Relaxed crystal structures

Nb2VSe4 (P21/m), relaxed in r2SCAN:
{"group": "P2_1/m", "cell": {"a": 10.081, "b": 3.536, "c": 9.883, "beta": 120.04}, "sites": [["Nb", "2e", 0.4916, 0.25, 0.112], ["Nb", "2e", 0.8933, 0.25, 0.3778], ["V", "2e", 0.6354, 0.25, 0.5166], ["Se", "2e", 0.3281, 0.25, 0.6614], ["Se", "2e", 0.3595, 0.25, 0.3025], ["Se", "2e", 0.7148, 0.25, 0.05], ["Se", "2e", 0.9428, 0.25, 0.6648]]}

CrNb2AsTe3 (P21/m), relaxed in r2SCAN:
{"group": "P2_1/m", "cell": {"a": 10.638, "b": 3.696, "c": 10.078, "beta": 119.78}, "sites": [["Nb", "2e", 0.5107, 0.25, 0.1327], ["Nb", "2e", 0.8757, 0.25, 0.3741], ["Cr", "2e", 0.6563, 0.25, 0.4991], ["As", "2e", 0.3212, 0.25, 0.6638], ["Te", "2e", 0.3668, 0.25, 0.3207], ["Te", "2e", 0.7119, 0.25, 0.0365], ["Te", "2e", 0.9576, 0.25, 0.6828]]}

CrNb5AsTe7 (Pm), relaxed in r2SCAN:
{"group": "Pm", "cell": {"a": 10.682, "b": 3.683, "c": 10.429, "beta": 119.84}, "sites": [["Nb", "1a", 0.487, 0, 0.098], ["Nb", "1a", 0.8913, 0, 0.3693], ["Cr", "1a", 0.6306, 0, 0.5134], ["Nb", "1b", 0.4902, 0.5, 0.8722], ["Nb", "1b", 0.1208, 0.5, 0.6064], ["Nb", "1b", 0.3677, 0.5, 0.5046], ["As", "1a", 0.3255, 0, 0.6607], ["Te", "1b", 0.6685, 0.5, 0.3334], ["Te", "1a", 0.3512, 0, 0.2923], ["Te", "1a", 0.7111, 0, 0.0385], ["Te", "1a", 0.9531, 0, 0.6606], ["Te", "1b", 0.6601, 0.5, 0.7137], ["Te", "1b", 0.2684, 0.5, 0.9388], ["Te", "1b", 0.0537, 0.5, 0.3133]]}

CrNb10VAsTe15 (Pm), relaxed in r2SCAN:
{"group": "Pm", "cell": {"a": 10.675, "b": 7.475, "c": 10.457, "beta": 119.36}, "sites": [["Nb", "1a", 0.488, 0, 0.1], ["Nb", "1b", 0.483, 0.5, 0.1028], ["Nb", "1a", 0.8927, 0, 0.3797], ["Nb", "1b", 0.8934, 0.5, 0.3748], ["Cr", "1a", 0.6252, 0, 0.5126], ["V", "1b", 0.6379, 0.5, 0.5179], ["Nb", "2c", 0.4984, 0.233, 0.8846], ["Nb", "2c", 0.1082, 0.2349, 0.6077], ["Nb", "2c", 0.3674, 0.2202, 0.5039], ["As", "1a", 0.3223, 0, 0.6711], ["Te", "1b", 0.3262, 0.5, 0.6629], ["Te", "2c", 0.6678, 0.2492, 0.3351], ["Te", "1a", 0.3526, 0, 0.2871], ["Te", "1b", 0.3558, 0.5, 0.3082], ["Te", "1a", 0.7215, 0, 0.0516], ["Te", "1b", 0.7074, 0.5, 0.0428], ["Te", "1a", 0.9428, 0, 0.6687], ["Te", "1b", 0.9519, 0.5, 0.6639], ["Te", "2c", 0.6556, 0.245, 0.7121], ["Te", "2c", 0.2703, 0.2483, 0.9435], ["Te", "2c", 0.0518, 0.2464, 0.3185]]}

Nb4Ni3Ge7 (F222), relaxed in r2SCAN:
{"group": "F222", "cell": {"a": 18.28, "b": 18.078, "c": 5.095}, "sites": [["Nb", "8j", 0.8846, 0.25, 0.25], ["Nb", "8i", 0.25, 0.8847, 0.25], ["Nb", "16k", 0.155, 0.155, 0.2514], ["Ni", "8e", 0.1481, 0, 0], ["Ni", "8e", 0.6474, 0, 0], ["Ni", "8f", 0, 0.1507, 0], ["Ge", "16k", 0.1052, 0.1073, 0.7458], ["Ge", "16k", 0.0474, 0.0503, 0.2487], ["Ge", "8j", 0.0424, 0.25, 0.25], ["Ge", "8i", 0.25, 0.0428, 0.25], ["Ge", "8h", 0.25, 0.25, -0.0011]]}

CrTiNb10Te16 (Pm), relaxed in r2SCAN:
{"group": "Pm", "cell": {"a": 10.87, "b": 7.433, "c": 10.6, "beta": 119.51}, "sites": [["Nb", "1a", 0.4922, 0, 0.1036], ["Nb", "1b", 0.488, 0.5, 0.101], ["Nb", "1a", 0.901, 0, 0.385], ["Nb", "1b", 0.8972, 0.5, 0.3858], ["Cr", "1a", 0.6417, 0, 0.5178], ["Ti", "1b", 0.6117, 0.5, 0.5044], ["Nb", "2c", 0.5102, 0.2369, 0.8972], ["Nb", "2c", 0.0992, 0.2502, 0.6087], ["Nb", "2c", 0.3703, 0.2897, 0.4913], ["Te", "1a", 0.328, 0, 0.657], ["Te", "1b", 0.3272, 0.5, 0.6803], ["Te", "2c", 0.671, 0.2478, 0.3368], ["Te", "1a", 0.3663, 0, 0.3109], ["Te", "1b", 0.3435, 0.5, 0.2702], ["Te", "1a", 0.7272, 0, 0.0616], ["Te", "1b", 0.7171, 0.5, 0.053], ["Te", "1a", 0.9436, 0, 0.669], ["Te", "1b", 0.9417, 0.5, 0.6674], ["Te", "2c", 0.6507, 0.2502, 0.71], ["Te", "2c", 0.2775, 0.246, 0.9425], ["Te", "2c", 0.0561, 0.2546, 0.3268]]}

CrHfNb10Te16 (Pm), relaxed in r2SCAN:
{"group": "Pm", "cell": {"a": 10.942, "b": 7.459, "c": 10.665, "beta": 120}, "sites": [["Nb", "1a", 0.4922, 0, 0.1036], ["Nb", "1b", 0.4889, 0.5, 0.1027], ["Nb", "1a", 0.9049, 0, 0.388], ["Nb", "1b", 0.8983, 0.5, 0.3877], ["Cr", "1a", 0.6429, 0, 0.5203], ["Hf", "1b", 0.6216, 0.5, 0.5092], ["Nb", "2c", 0.5098, 0.2339, 0.8993], ["Nb", "2c", 0.1008, 0.2488, 0.6116], ["Nb", "2c", 0.3691, 0.2915, 0.4923], ["Te", "1a", 0.3279, 0, 0.6579], ["Te", "1b", 0.3292, 0.5, 0.683], ["Te", "2c", 0.674, 0.2438, 0.3363], ["Te", "1a", 0.3673, 0, 0.3147], ["Te", "1b", 0.3417, 0.5, 0.2692], ["Te", "1a", 0.7279, 0, 0.065], ["Te", "1b", 0.7151, 0.5, 0.0536], ["Te", "1a", 0.945, 0, 0.6695], ["Te", "1b", 0.9457, 0.5, 0.6699], ["Te", "2c", 0.652, 0.244, 0.7163], ["Te", "2c", 0.279, 0.2461, 0.944], ["Te", "2c", 0.0571, 0.2559, 0.33]]}

CrZrNb10Te16 (Pm), relaxed in r2SCAN:
{"group": "Pm", "cell": {"a": 10.967, "b": 7.455, "c": 10.688, "beta": 120.1}, "sites": [["Nb", "1a", 0.4922, 0, 0.1036], ["Nb", "1b", 0.4882, 0.5, 0.1036], ["Nb", "1a", 0.9043, 0, 0.3877], ["Nb", "1b", 0.8972, 0.5, 0.3874], ["Cr", "1a", 0.6427, 0, 0.5209], ["Zr", "1b", 0.6208, 0.5, 0.5091], ["Nb", "2c", 0.5089, 0.2322, 0.8994], ["Nb", "2c", 0.1008, 0.2491, 0.6115], ["Nb", "2c", 0.3678, 0.2918, 0.4915], ["Te", "1a", 0.3266, 0, 0.6573], ["Te", "1b", 0.3292, 0.5, 0.6831], ["Te", "2c", 0.6738, 0.2427, 0.3359], ["Te", "1a", 0.3674, 0, 0.315], ["Te", "1b", 0.3388, 0.5, 0.2682], ["Te", "1a", 0.7275, 0, 0.0655], ["Te", "1b", 0.7132, 0.5, 0.0541], ["Te", "1a", 0.9451, 0, 0.669], ["Te", "1b", 0.9466, 0.5, 0.6699], ["Te", "2c", 0.6491, 0.2427, 0.717], ["Te", "2c", 0.2787, 0.2461, 0.9436], ["Te", "2c", 0.0561, 0.2561, 0.3301]]}

CrNb10VAsTe15 (Pm), relaxed in r2SCAN:
{"group": "Pm", "cell": {"a": 14.875, "b": 7.425, "c": 6.808, "beta": 115.46}, "sites": [["Cr", "1a", -0.0011, 0, -0.0038], ["V", "1b", 0.0027, 0.5, 0.0066], ["Nb", "2c", 0.4895, 0.2012, -0.0025], ["Nb", "1a", 0.2524, 0, 0.3169], ["Nb", "1b", 0.2563, 0.5, 0.3205], ["Nb", "1a", 0.7476, 0, 0.676], ["Nb", "1b", 0.7426, 0.5, 0.6731], ["Nb", "2c", 0.7555, 0.2494, 0.3287], ["Nb", "2c", 0.2471, 0.2323, 0.6815], ["Te", "1a", 0.0981, 0, 0.4402], ["Te", "1b", 0.1075, 0.5, 0.4558], ["Te", "1a", 0.9003, 0, 0.5514], ["Te", "1b", 0.8995, 0.5, 0.5569], ["Te", "2c", 0.6003, 0.2449, 0.4493], ["Te", "2c", 0.3979, 0.2453, 0.5472], ["As", "1a", 0.3463, 0, 0.0136], ["Te", "1b", 0.3631, 0.5, 0.0235], ["Te", "1a", 0.6464, 0, 0.9784], ["Te", "1b", 0.6324, 0.5, 0.9792], ["Te", "2c", 0.8614, 0.2533, 0.0252], ["Te", "2c", 0.1393, 0.2503, 0.9731]]}

CrNb10VAsTe15 (Pm), relaxed in r2SCAN:
{"group": "Pm", "cell": {"a": 10.689, "b": 7.37, "c": 21.114, "beta": 118.98}, "sites": [["Cr", "2c", 0.4116, 0.2538, 0.025], ["Nb", "1a", 0.1373, 0, 0.3956], ["Nb", "1a", 0.2487, 0, 0.7574], ["Nb", "1a", 0.2793, 0, 0.2566], ["Nb", "1a", 0.8398, 0, 0.6964], ["Nb", "1a", 0.8723, 0, 0.1874], ["Nb", "1b", 0.1372, 0.5, 0.3958], ["Nb", "1b", 0.2472, 0.5, 0.7576], ["Nb", "1b", 0.2795, 0.5, 0.2567], ["Nb", "1b", 0.8391, 0.5, 0.6956], ["Nb", "1b", 0.872, 0.5, 0.187], ["Nb", "2c", 0.2295, 0.2489, 0.6439], ["Nb", "2c", 0.2767, 0.2493, 0.1415], ["Nb", "2c", 0.3578, 0.2491, 0.4994], ["Nb", "2c", 0.6353, 0.2542, 0.7077], ["Nb", "2c", 0.6462, 0.2496, 0.1935], ["V", "1a", 0.0887, 0, 0.8824], ["V", "1b", 0.1101, 0.5, 0.8866], ["As", "1a", 0.4423, 0, 0.1178], ["As", "1b", 0.4422, 0.5, 0.1186], ["Te", "1a", 0.0139, 0, 0.6176], ["Te", "1a", 0.0569, 0, 0.1162], ["Te", "1a", 0.3783, 0, 0.9248], ["Te", "1a", 0.4079, 0, 0.6168], ["Te", "1a", 0.4165, 0, 0.418], ["Te", "1a", 0.791, 0, 0.8151], ["Te", "1a", 0.8164, 0, 0.3024], ["Te", "1b", 0.0147, 0.5, 0.6175], ["Te", "1b", 0.0575, 0.5, 0.1162], ["Te", "1b", 0.3959, 0.5, 0.9259], ["Te", "1b", 0.4061, 0.5, 0.6161], ["Te", "1b", 0.4165, 0.5, 0.4183], ["Te", "1b", 0.8, 0.5, 0.8173], ["Te", "1b", 0.8163, 0.5, 0.3022], ["Te", "2c", 0.0673, 0.2496, 0.782], ["Te", "2c", 0.0793, 0.2497, 0.4777], ["Te", "2c", 0.0953, 0.2502, 0.2797], ["Te", "2c", 0.1314, 0.2482, 0.985], ["Te", "2c", 0.4622, 0.2511, 0.7845], ["Te", "2c", 0.4962, 0.2499, 0.2834], ["Te", "2c", 0.6794, 0.2498, 0.5878], ["Te", "2c", 0.7091, 0.2495, 0.0794]]}
